Relaxed point defects in Ti2Sn3O10 (Cmm2)

Each is one defect in a periodic cell, named by the atoms that it adds and removes. Nearby atoms may have rearranged, and its site needn't be the most stable one. Unless it was free, the lattice is the bulk crystal's, which may come from another functional.

One interstitial Cl atom (ClO80Sn24Ti16, charge -1), loosely relaxed in r2SCAN:
121
Lattice="6.6335 -6.6432 0 -6.6335 -6.6432 0 0 0 -15.5515" pbc="T T T"
Ti -3.305 -3.348 -15.543
Ti 3.327 -3.341 -15.548
O 0.019 -12.059 -14.063
O -0.002 -7.92 -14.064
O 0.031 -5.416 -14.072
O -3.311 -4.602 -14.067
O 3.294 -4.588 -14.053
Sn 0.025 -9.985 -14.031
O -3.304 -8.745 -14.026
O 3.331 -8.744 -14.028
Sn -3.329 -6.676 -14.028
Sn 3.298 -6.667 -14.044
Sn 0.028 -3.339 -14.038
O -0.001 -1.266 -14.03
Ti -0.002 -6.622 -12.57
O -1.335 -10.071 -12.513
O 1.374 -10.013 -12.495
O -4.667 -6.661 -12.479
O 1.979 -6.669 -12.491
O -1.972 -6.621 -12.52
O 4.662 -6.595 -12.535
Ti -3.28 -3.359 -12.531
O -1.311 -3.407 -12.517
Ti 3.346 -3.359 -12.526
O 1.367 -3.34 -12.49
Ti 0.002 -0.018 -12.538
O 3.487 -8.757 -11.075
O -3.223 -8.678 -11.06
O -0.058 -8.02 -11.135
O -0.031 -5.437 -11.069
O -0.13 -1.265 -11.064
O 0.01 -12.066 -10.973
Sn 3.373 -6.685 -10.95
O -3.317 -4.602 -10.975
O 3.308 -4.594 -10.964
Sn 0.015 -10.05 -10.939
Sn -3.293 -6.633 -10.925
Sn 0.02 -3.329 -10.932
O 2.118 -7.274 -9.464
Sn -0.007 -6.908 -9.474
Sn -3.298 -9.872 -9.373
Sn 3.327 -9.933 -9.365
O 1.291 -2.738 -9.417
Sn 0.004 -0.078 -9.358
O 1.282 -9.988 -9.311
O -1.243 -9.899 -9.328
O -2.021 -6.658 -9.312
O -4.58 -6.619 -9.305
O 4.584 -6.623 -9.302
O -1.237 -3.382 -9.31
Cl 1.364 -5.093 -8.724
O -0.025 -11.963 -7.77
Ti 0.018 -10.008 -7.761
Ti 3.21 -6.682 -7.816
Ti -3.359 -6.607 -7.756
Ti 0.007 -3.336 -7.773
O 3.367 -8.658 -7.729
O -3.296 -8.61 -7.746
O -0.017 -7.942 -7.749
O -3.282 -4.635 -7.742
O 3.561 -4.572 -7.707
O -0.07 -1.311 -7.714
O -0.501 -5.18 -7.247
O 1.338 -9.967 -6.376
O 4.586 -6.667 -6.375
O -4.684 -6.621 -6.377
O 1.959 -6.627 -6.387
O 1.353 -3.313 -6.379
Ti -3.262 -9.948 -6.334
O -1.276 -9.906 -6.327
O -2.101 -6.792 -6.285
Ti -0.167 -6.613 -6.284
Ti 6.542 -6.644 -6.321
Ti -3.253 -3.307 -6.296
O -1.342 -3.135 -6.278
O -0.028 -12.008 -4.795
Sn 0.041 -9.953 -4.762
O -3.356 -8.705 -4.752
O 3.25 -8.696 -4.768
Sn 3.26 -6.642 -4.794
O -3.309 -4.61 -4.791
O 3.323 -4.598 -4.802
Sn 0.037 -3.327 -4.778
O 0.03 -1.261 -4.79
O 0.005 -7.925 -4.729
Sn -3.399 -6.665 -4.744
O -0.01 -5.368 -4.713
O -1.28 -9.993 -3.162
O -2.058 -6.656 -3.158
O 4.584 -6.66 -3.192
O 2.014 -6.636 -3.154
Sn 6.6 -6.645 -3.163
Sn -3.304 -3.344 -3.154
O -1.282 -3.306 -3.174
O 1.297 -3.333 -3.153
Sn 3.328 -3.349 -3.159
O 1.305 -10.019 -3.144
Sn -0.023 -6.656 -3.138
O -4.645 -6.628 -3.133
Sn -0.003 -9.993 -1.57
Sn -3.32 -6.667 -1.565
Sn 3.317 -6.669 -1.585
Sn -0.005 -3.335 -1.576
O -0.02 -12.038 -1.51
O -3.312 -8.718 -1.519
O 3.325 -8.717 -1.521
O -0.006 -7.941 -1.516
O -0.017 -5.386 -1.505
O -3.3 -4.612 -1.509
O 3.328 -4.614 -1.513
O -0.015 -1.282 -1.525
O -1.343 -9.986 -0.009
O 1.356 -9.982 -0.025
O -4.67 -6.68 -0.017
O -1.973 -6.678 -0.012
Ti -0.009 -6.685 -0.007
O 1.966 -6.679 -0.033
O 4.658 -6.669 -0.019
O -1.338 -3.331 -0.011
O 1.355 -3.323 -0.028
Ti -0.009 -0.019 0

One interstitial Cl atom (ClO80Sn24Ti16, charge +1), loosely relaxed in r2SCAN:
121
Lattice="6.6335 -6.6432 0 -6.6335 -6.6432 0 0 0 -15.5515" pbc="T T T"
Ti -3.311 -9.948 -15.537
Ti -0.011 -6.624 -15.542
Ti -0.013 -0.017 -15.539
O -3.325 -8.717 -14.053
O 3.299 -8.72 -14.051
O 0.003 -1.249 -14.052
O -0.023 -12.042 -14.025
Sn 0.008 -9.964 -14.033
O 0.012 -7.891 -14.049
Sn -3.326 -6.644 -14.033
Sn 3.305 -6.644 -14.035
O -0.022 -5.4 -14.025
O -3.304 -4.565 -14.031
O 3.337 -4.568 -14.027
Sn 0.001 -3.322 -14.037
Ti 3.325 -9.932 -12.557
Ti -0.015 -13.267 -12.542
O 1.355 -9.97 -12.494
O -1.333 -9.927 -12.495
O -1.971 -6.703 -12.503
Ti -0.015 -6.67 -12.544
O 4.647 -6.683 -12.496
O -4.681 -6.645 -12.501
O 1.958 -6.641 -12.502
O -1.349 -3.27 -12.504
O 1.362 -3.329 -12.507
Ti 3.333 -3.344 -12.543
O -0.062 -5.348 -11.059
O -3.259 -4.639 -11.067
O -0.062 -12.044 -11.016
O -3.321 -8.686 -10.999
O 3.389 -4.563 -11.024
Sn 0.025 -3.318 -10.954
O -0.002 -1.289 -10.998
Sn 0.008 -9.973 -10.932
O 3.276 -8.711 -10.95
O 0.047 -7.906 -10.95
Sn -3.334 -6.665 -10.947
Sn 3.297 -6.637 -10.944
O 1.292 -10.269 -9.373
Sn -3.284 -9.926 -9.392
Sn -0.029 -6.535 -9.404
O 2.02 -6.289 -9.402
Sn -3.26 -3.465 -9.426
Sn -0.016 -0.049 -9.394
O -1.239 -9.947 -9.286
O -4.603 -6.652 -9.308
O -2.069 -6.639 -9.309
O 4.557 -6.62 -9.302
O -1.223 -3.372 -9.329
O 1.298 -3.302 -9.308
O -0.076 -12.045 -7.787
Ti 0.043 -10.203 -7.793
O 3.592 -8.765 -7.812
Cl 1.835 -8.292 -7.758
O 0.003 -7.859 -7.752
Ti -3.331 -6.714 -7.797
Ti 3.318 -6.413 -7.821
O -0.044 -5.275 -7.766
O -3.299 -4.681 -7.758
O 3.365 -4.565 -7.78
Ti 0.046 -3.275 -7.815
O -3.323 -8.633 -7.748
O -0.021 -1.336 -7.746
O -1.312 -9.961 -6.404
O -2.017 -6.618 -6.355
O 4.592 -6.629 -6.392
O 1.308 -10.291 -6.297
Ti -3.296 -9.952 -6.259
O -4.673 -6.636 -6.349
O 1.934 -6.266 -6.255
Ti -3.22 -3.522 -6.253
O -1.299 -3.375 -6.33
O 1.338 -3.331 -6.35
Ti -0.015 -0.024 -6.262
Ti -0.028 -6.43 -6.242
O 3.257 -8.71 -4.867
O -0.096 -12.038 -4.778
Sn -0.008 -9.955 -4.788
O -3.324 -8.698 -4.796
O 0.04 -7.893 -4.846
Sn -3.332 -6.672 -4.766
Sn 3.288 -6.641 -4.782
O 3.399 -4.562 -4.769
Sn 0.02 -3.297 -4.754
O -0.012 -1.268 -4.801
O -0.104 -5.336 -4.704
O -3.243 -4.625 -4.734
O 1.29 -9.98 -3.183
O -1.275 -9.903 -3.172
O -2.041 -6.714 -3.167
O 4.578 -6.705 -3.18
O -4.632 -6.643 -3.181
O 2.01 -6.629 -3.172
O 1.305 -3.317 -3.168
O -1.294 -3.248 -3.17
Sn -3.299 -9.958 -3.126
Sn 3.313 -9.901 -3.148
Sn -0.014 -6.702 -3.136
Sn 6.603 -6.642 -3.134
Sn 0.01 -9.978 -1.568
Sn -3.335 -6.63 -1.578
Sn 3.298 -6.63 -1.571
Sn -0.002 -3.333 -1.575
O -0.029 -12.017 -1.524
O -3.335 -8.686 -1.505
O 3.286 -8.677 -1.505
O 0.019 -7.932 -1.497
O -0.024 -5.385 -1.535
O -3.306 -4.578 -1.545
O 3.339 -4.59 -1.523
O 0.008 -1.275 -1.51
O -1.346 -9.962 -0.015
O 1.354 -10.002 -0.015
O -4.674 -6.615 -0.019
O -1.978 -6.635 -0.024
O 1.958 -6.609 -0.014
O 4.656 -6.649 -0.019
Ti -3.315 -3.346 -0.002
O -1.351 -3.327 -0.023
O 1.347 -3.348 -0.022

One interstitial Cl atom (ClO80Sn24Ti16, charge +3), loosely relaxed in r2SCAN:
121
Lattice="6.6335 -6.6432 0 -6.6335 -6.6432 0 0 0 -15.5515" pbc="T T T"
Ti 3.304 -9.971 -15.509
O 0.047 -12.031 -14.059
Sn 0.008 -9.953 -14.054
Sn -3.33 -6.609 -14.073
O -0.004 -5.378 -14.079
O -3.364 -4.558 -14.078
O 3.297 -4.558 -14.071
Sn -0.049 -3.313 -14.055
O -3.313 -8.705 -14.044
O 3.322 -8.707 -14.048
O 0.012 -7.871 -14.033
Sn 3.351 -6.652 -14.041
O -0.035 -1.223 -14.019
Ti -6.592 -6.621 -12.623
O -1.949 -6.595 -12.57
Ti 0.028 -6.605 -12.607
Ti 3.278 -3.35 -12.622
O -1.386 -10.009 -12.537
O 1.286 -9.962 -12.471
Ti 3.263 -9.917 -12.468
O -4.658 -6.684 -12.5
O 1.958 -6.541 -12.535
O 4.711 -6.48 -12.479
O -1.373 -3.38 -12.484
O 1.331 -3.287 -12.541
O 3.277 -8.565 -11.311
Sn -0.138 -9.85 -10.971
O -3.3 -8.711 -11.015
O -0.086 -7.831 -11.02
Sn -3.2 -6.725 -11.015
Sn 3.292 -6.573 -10.976
O -0.008 -5.321 -10.971
O 3.238 -4.55 -10.991
Sn 0.016 -3.308 -10.998
O -0.092 -1.274 -11.01
O -3.416 -4.673 -10.928
O 0.272 -11.904 -10.775
Sn 0.05 -6.593 -9.386
Sn 3.243 -3.286 -9.402
Sn -0.082 -0.119 -9.377
O -1.348 -9.943 -9.294
O 1.146 -9.602 -9.324
O -4.549 -6.714 -9.334
O -2.024 -6.65 -9.298
O 2.083 -6.663 -9.299
O 4.562 -6.489 -9.317
Sn -4.595 -4.684 -9.284
O 1.184 -3.265 -9.308
Cl 3.892 -9.137 -9.163
O -1.337 -3.318 -9.221
O 0.288 -11.897 -7.933
Ti -0.157 -9.741 -7.784
O -3.296 -8.667 -7.756
Ti 3.36 -6.392 -7.786
O 0.049 -5.291 -7.759
O 3.236 -4.557 -7.772
O 3.548 -8.62 -7.713
O -0.094 -7.887 -7.748
Ti -3.084 -6.814 -7.717
O -3.381 -4.748 -7.686
Ti 0.1 -3.319 -7.676
O -0.039 -1.324 -7.74
O 1.343 -9.892 -6.434
O -4.598 -6.72 -6.361
O 2.039 -6.677 -6.394
O 4.69 -6.501 -6.427
O -1.319 -3.385 -6.367
O -1.336 -9.993 -6.343
Ti -6.506 -6.595 -6.32
O -1.948 -6.632 -6.291
Ti 0.107 -6.551 -6.263
O 1.343 -3.276 -6.312
Ti -3.304 -9.958 -6.209
Ti -3.346 -3.467 -6.246
O 0.081 -11.986 -4.845
Sn 0.053 -9.935 -4.785
O -3.287 -8.702 -4.793
O 3.363 -8.72 -4.836
O 0.029 -7.888 -4.831
Sn 3.381 -6.678 -4.799
O 0.051 -5.335 -4.807
O -3.35 -4.604 -4.769
O 3.303 -4.605 -4.82
O -0.02 -1.223 -4.845
Sn -3.322 -6.656 -4.739
Sn -0.032 -3.269 -4.745
Sn 0.011 -13.254 -3.171
O -1.281 -9.976 -3.215
O 1.3 -9.937 -3.183
O -4.605 -6.661 -3.173
O -2.001 -6.623 -3.192
Sn 0.03 -6.636 -3.16
O 2.055 -6.647 -3.22
O 4.629 -6.607 -3.196
O -1.294 -3.317 -3.17
O 1.298 -3.279 -3.192
Sn 3.319 -9.918 -3.114
Sn 3.325 -3.344 -3.136
Sn -0.012 -9.944 -1.587
Sn -3.292 -6.623 -1.582
Sn 3.314 -6.635 -1.584
Sn 0.014 -3.307 -1.575
O -0.011 -1.253 -1.552
O 0.01 -11.994 -1.542
O -3.296 -8.684 -1.545
O 3.323 -8.663 -1.523
O 0.002 -7.902 -1.547
O 0.032 -5.358 -1.544
O -3.325 -4.581 -1.534
O 3.304 -4.592 -1.527
Ti 0 -13.278 -0.057
O -4.674 -6.669 -0.052
O -1.354 -9.953 -0.028
Ti -3.324 -9.924 -0.024
O 1.338 -9.934 -0.042
O -1.958 -6.642 -0.036
Ti 0.017 -6.632 -0.03
O 1.974 -6.637 -0.02
O 4.681 -6.616 -0.034
O -1.352 -3.304 -0.045
O 1.343 -3.272 -0.017

One interstitial Cl atom (ClO80Sn24Ti16, atomic moments summing to 0.8 μB), loosely relaxed in r2SCAN:
121
Lattice="6.6335 -6.6432 0 -6.6335 -6.6432 0 0 0 -15.5515" pbc="T T T"
Ti -3.307 -3.349 -15.544
Ti 0 -0.005 -15.548
O 0.022 -12.062 -14.061
O 0.001 -7.919 -14.068
O 0.03 -5.413 -14.074
O -3.306 -4.595 -14.06
O 3.302 -4.587 -14.059
Sn 0.019 -9.988 -14.038
O -3.295 -8.744 -14.026
O 3.336 -8.741 -14.026
Sn -3.313 -6.67 -14.032
Sn 3.313 -6.662 -14.047
Sn 0.021 -3.338 -14.034
O 0 -1.268 -14.034
Ti 0.015 -6.613 -12.593
O -1.339 -10.083 -12.514
O 1.373 -10.025 -12.508
O -4.657 -6.669 -12.487
O 1.985 -6.67 -12.504
O -1.957 -6.62 -12.517
O 4.672 -6.611 -12.527
O -1.316 -3.394 -12.496
Ti 3.342 -3.353 -12.538
Ti -3.287 -3.343 -12.538
O 1.368 -3.342 -12.499
Ti 0.012 -0.043 -12.547
O -0.029 -8.041 -11.158
O -3.214 -8.687 -11.059
O 0.016 -5.451 -11.052
O -0.091 -1.275 -11.057
O 0.023 -12.067 -10.977
Sn 0.019 -10.061 -10.955
O 3.414 -8.748 -11.04
Sn 3.37 -6.675 -10.956
O -3.315 -4.616 -10.982
Sn -3.286 -6.649 -10.938
O 3.272 -4.606 -10.949
Sn 0.038 -3.349 -10.928
Sn -0.001 -6.948 -9.514
Sn -3.308 -9.891 -9.381
O 2.117 -7.057 -9.414
Sn -3.315 -3.344 -9.372
O 1.312 -2.817 -9.418
Sn 0.032 -0.064 -9.379
O 1.274 -9.955 -9.313
O -1.247 -9.905 -9.33
O -2.006 -6.658 -9.317
O 4.614 -6.652 -9.31
O -4.557 -6.632 -9.304
O -1.248 -3.342 -9.311
Cl 1.034 -5.089 -8.468
O -0.003 -11.963 -7.78
Ti -0.011 -10.047 -7.784
O 3.367 -8.679 -7.757
Ti 3.338 -6.764 -7.807
Ti -3.318 -6.642 -7.77
O 3.445 -4.608 -7.769
O -3.285 -8.618 -7.744
O -0.02 -7.932 -7.747
O -3.289 -4.644 -7.731
Ti -0.11 -3.206 -7.735
O -0.054 -1.271 -7.727
O -0.605 -5.102 -7.172
O 1.32 -9.957 -6.376
O -1.3 -9.949 -6.351
O 1.982 -6.667 -6.391
O 4.624 -6.663 -6.362
O -4.656 -6.626 -6.379
O 1.322 -3.28 -6.379
Ti 3.322 -3.336 -6.352
O -2.046 -6.773 -6.292
Ti -0.074 -6.706 -6.266
Ti 6.613 -6.628 -6.28
Ti -3.314 -3.334 -6.272
O -1.383 -3.078 -6.24
O -0.011 -12.008 -4.794
Sn 0.013 -9.958 -4.773
O -3.342 -8.717 -4.779
O 3.229 -8.697 -4.768
O -0.008 -7.91 -4.754
Sn -3.364 -6.679 -4.751
Sn 3.268 -6.647 -4.786
O -3.309 -4.614 -4.797
O 3.306 -4.602 -4.815
Sn 0.034 -3.329 -4.763
O 0.049 -1.254 -4.789
O 0.018 -5.374 -4.731
O -1.284 -9.985 -3.176
O 1.294 -9.998 -3.167
O -2.044 -6.658 -3.163
O 4.595 -6.656 -3.197
Sn 6.614 -6.651 -3.15
O -4.628 -6.631 -3.15
O 2.017 -6.648 -3.156
O -1.286 -3.311 -3.174
O 1.296 -3.327 -3.152
Sn 3.322 -3.346 -3.164
Sn -0.014 -6.623 -3.129
Sn -3.31 -3.336 -3.149
Sn 0 -9.985 -1.578
Sn -3.318 -6.666 -1.568
Sn 3.325 -6.666 -1.584
Sn -0.004 -3.325 -1.57
O -0.008 -12.031 -1.517
O -3.309 -8.715 -1.527
O 3.328 -8.713 -1.52
O -0.003 -7.932 -1.531
O -0.009 -5.374 -1.5
O -3.305 -4.611 -1.517
O 3.328 -4.612 -1.524
O -0.008 -1.279 -1.524
O -1.341 -9.984 -0.02
O 1.357 -9.977 -0.03
O -4.662 -6.675 -0.016
O -1.965 -6.673 -0.019
Ti 0.001 -6.69 -0.014
O 1.972 -6.679 -0.034
O 4.668 -6.663 -0.024
O -1.34 -3.33 -0.009
O 1.356 -3.319 -0.024
Ti 3.324 -3.341 -0.004

One interstitial Cl atom (ClO80Sn24Ti16, charge +2, atomic moments summing to 0.9 μB), loosely relaxed in r2SCAN:
121
Lattice="6.6335 -6.6432 0 -6.6335 -6.6432 0 0 0 -15.5515" pbc="T T T"
Ti -3.311 -9.943 -15.543
Ti -0.002 -6.619 -15.547
Ti -0.008 -0.022 -15.546
O 0 -1.249 -14.053
O -0.023 -12.044 -14.03
Sn -0.003 -9.968 -14.042
O -3.322 -8.724 -14.039
O 3.308 -8.721 -14.048
O 0.008 -7.892 -14.041
Sn -3.321 -6.649 -14.034
Sn 3.307 -6.648 -14.032
O -0.009 -5.403 -14.023
O -3.303 -4.568 -14.038
O 3.328 -4.572 -14.03
Sn 0.007 -3.323 -14.039
Ti 3.327 -9.945 -12.568
Ti -0.009 -6.678 -12.556
Ti 6.613 -6.624 -12.557
Ti 3.319 -3.359 -12.554
O -1.343 -9.954 -12.493
O 1.357 -9.974 -12.515
O -1.966 -6.684 -12.499
O 1.961 -6.65 -12.487
O 4.643 -6.676 -12.483
O -4.682 -6.638 -12.507
O -1.351 -3.288 -12.509
O 1.355 -3.333 -12.502
O -0.059 -12.051 -11.015
Sn 0.027 -9.981 -10.964
O -3.326 -8.678 -11.008
O 3.278 -8.716 -10.958
Sn -3.341 -6.653 -10.959
O -0.026 -5.35 -11.026
O -3.258 -4.629 -11.05
O 3.327 -4.584 -10.988
Sn -0.001 -3.323 -10.958
O 0.006 -1.299 -11.002
O 0.031 -7.915 -10.95
Sn 3.294 -6.653 -10.921
O 1.277 -10.272 -9.389
Sn -3.312 -9.899 -9.407
Sn -0.041 -6.552 -9.404
Sn -3.293 -3.435 -9.416
Sn -0.01 -0.06 -9.406
O -1.261 -9.965 -9.33
O -4.599 -6.649 -9.301
O -2.076 -6.64 -9.315
O 4.569 -6.647 -9.291
O 2.027 -6.518 -9.292
O -1.248 -3.326 -9.304
O 1.281 -3.312 -9.307
Ti -0.089 -10.226 -7.867
O -0.078 -12.051 -7.79
O 3.398 -8.738 -7.756
Ti -3.327 -6.685 -7.817
Ti 3.392 -6.373 -7.773
O -0.036 -5.282 -7.775
O -3.269 -4.672 -7.759
O 3.403 -4.549 -7.807
Ti 0.051 -3.274 -7.841
O -3.308 -8.622 -7.748
O -0.157 -7.884 -7.728
O 0.001 -1.338 -7.746
Cl 1.596 -8.392 -7.628
O -1.294 -9.976 -6.397
O -4.657 -6.631 -6.353
O 4.63 -6.632 -6.371
O 1.353 -3.33 -6.352
O 1.346 -10.242 -6.329
Ti -3.322 -9.928 -6.254
O -2.011 -6.578 -6.335
O 1.993 -6.294 -6.321
O -1.271 -3.36 -6.327
Ti 0.03 -0.042 -6.26
Ti -0.064 -6.418 -6.241
Ti -3.135 -3.517 -6.247
O 3.281 -8.709 -4.868
O 0.055 -7.876 -4.861
O -0.029 -12.01 -4.806
Sn -0.011 -9.931 -4.779
O -3.31 -8.694 -4.804
Sn -3.33 -6.663 -4.756
Sn 3.293 -6.641 -4.781
O 3.388 -4.561 -4.78
O 0.007 -1.258 -4.796
O -0.058 -5.33 -4.72
O -3.264 -4.616 -4.737
Sn 0.047 -3.288 -4.746
O 1.295 -9.954 -3.192
O -1.273 -9.903 -3.175
O -2.027 -6.697 -3.174
O 4.593 -6.675 -3.188
O -4.622 -6.646 -3.178
O 2.021 -6.635 -3.174
O -1.283 -3.26 -3.182
O 1.318 -3.307 -3.164
Sn -0.017 -13.257 -3.137
Sn -3.29 -9.965 -3.125
Sn 3.321 -9.899 -3.145
Sn -0.003 -6.695 -3.132
Sn 0.018 -9.968 -1.571
Sn -3.322 -6.628 -1.576
Sn 3.314 -6.628 -1.566
Sn 0 -3.323 -1.576
O -0.018 -12.005 -1.525
O -3.321 -8.686 -1.509
O 3.304 -8.673 -1.509
O 0.019 -7.925 -1.501
O -0.012 -5.378 -1.535
O -3.307 -4.575 -1.547
O 3.339 -4.59 -1.521
O 0.002 -1.264 -1.523
O -1.347 -9.958 -0.023
O 1.356 -9.989 -0.016
O -4.668 -6.626 -0.022
O -1.971 -6.634 -0.021
O 1.961 -6.617 -0.015
O 4.663 -6.645 -0.014
Ti -3.314 -3.342 -0.002
O -1.347 -3.329 -0.024
O 1.351 -3.335 -0.026

Ga in place of one Sn atom (GaO80Sn23Ti16, charge +1), loosely relaxed in r2SCAN:
120
Lattice="6.6335 -6.6432 0 -6.6335 -6.6432 0 0 0 -15.5515" pbc="T T T"
O 1.352 -10.023 -15.548
O -1.289 -9.942 -15.501
Ti -0.007 -6.656 -15.541
Ga 0.169 -9.743 -14.115
O 3.332 -8.72 -14.065
O -0.004 -5.365 -14.052
Sn -0.023 -3.253 -14.056
O -3.275 -8.731 -13.994
O -0.024 -7.871 -14.036
Sn 3.321 -6.659 -14.026
Sn -3.338 -6.646 -14.032
O -3.294 -4.567 -14.043
O 3.276 -4.585 -14.047
O -0.016 -1.043 -14.044
O -0.52 -11.496 -13.386
O -1.201 -10.359 -12.653
O 1.365 -9.873 -12.571
Ti -0.015 -6.598 -12.555
Ti 3.189 -3.388 -12.563
Ti 3.282 -9.961 -12.54
O -4.711 -6.603 -12.513
O -1.983 -6.614 -12.508
O 1.949 -6.643 -12.501
O -1.333 -3.265 -12.508
O 1.317 -3.273 -12.502
O 4.622 -6.724 -12.449
Ti 6.571 -6.626 -12.403
O -3.209 -8.724 -11.077
Sn 0.107 -9.974 -10.95
O 3.307 -8.713 -10.982
O -0.049 -7.944 -11.041
Sn -3.327 -6.651 -10.95
O 0.002 -5.377 -11.006
O -3.332 -4.592 -11.014
O 3.293 -4.605 -11.023
O -0.019 -1.25 -10.971
O 0.039 -12.013 -10.911
Sn 3.273 -6.669 -10.913
Sn -0.037 -3.328 -10.919
Sn -3.288 -9.962 -9.394
O -1.237 -9.978 -9.359
Sn -0.016 -6.678 -9.387
Sn -3.301 -3.336 -9.359
O 1.298 -9.955 -9.301
O -4.582 -6.69 -9.325
O 2.021 -6.665 -9.308
O -2.052 -6.642 -9.335
O 4.578 -6.64 -9.311
O -1.268 -3.33 -9.305
O 1.285 -3.294 -9.346
Sn 0 0.001 -9.316
Ti -0.008 -9.952 -7.8
O -3.293 -8.652 -7.781
O 3.333 -8.644 -7.757
O -0.014 -7.974 -7.769
Ti -3.307 -6.656 -7.8
Ti 3.33 -6.652 -7.792
O 0.01 -5.33 -7.787
O -3.316 -4.659 -7.763
O 3.323 -4.642 -7.784
Ti 0.029 -3.356 -7.786
O 0 -1.336 -7.752
O 0.007 -11.959 -7.744
O -1.315 -9.965 -6.376
O 1.331 -9.956 -6.385
O -4.633 -6.661 -6.384
O -1.984 -6.646 -6.384
O 1.99 -6.64 -6.38
O 4.64 -6.643 -6.379
O -1.31 -3.337 -6.385
O 1.332 -3.333 -6.377
Ti 0.01 -0.021 -6.352
Ti -3.293 -9.977 -6.348
Ti 0.007 -6.631 -6.343
Ti -3.317 -3.328 -6.342
O 0.01 -11.999 -4.846
Sn 0.019 -9.956 -4.789
O -3.307 -8.696 -4.815
O 3.325 -8.696 -4.809
O 0.008 -7.918 -4.814
Sn -3.308 -6.645 -4.798
Sn 3.313 -6.644 -4.794
O 0.001 -5.385 -4.81
O -3.314 -4.593 -4.807
O 3.332 -4.592 -4.815
Sn 0.002 -3.33 -4.792
O 0.001 -1.274 -4.82
Sn -0.002 -13.245 -3.242
Sn -3.299 -9.96 -3.176
O -1.272 -9.981 -3.168
O 1.293 -9.985 -3.163
O -2.028 -6.65 -3.182
Sn 0 -6.673 -3.175
O -4.612 -6.648 -3.182
O 2.029 -6.632 -3.182
O 4.609 -6.638 -3.18
Sn -3.306 -3.314 -3.17
O -1.272 -3.337 -3.173
O 1.306 -3.337 -3.185
Sn -3.314 -6.631 -1.584
Sn 3.305 -6.633 -1.579
Sn 0.036 -3.399 -1.586
O -0.003 -1.313 -1.614
O -0.01 -12.042 -1.536
Sn 0.007 -9.975 -1.549
O -3.295 -8.687 -1.52
O 3.31 -8.685 -1.527
O 0.006 -7.924 -1.516
O 0.005 -5.412 -1.529
O -3.299 -4.587 -1.529
O 3.335 -4.576 -1.51
Ti -0.016 -0.168 -0.209
Ti 3.306 -9.971 -0.006
Ti -3.199 -9.943 -0.003
O -4.707 -6.616 -0.022
O -1.987 -6.644 -0.017
O 1.972 -6.649 -0.012
O 4.689 -6.62 -0.022
O -1.334 -3.266 -0.049
O 1.35 -3.239 -0.009
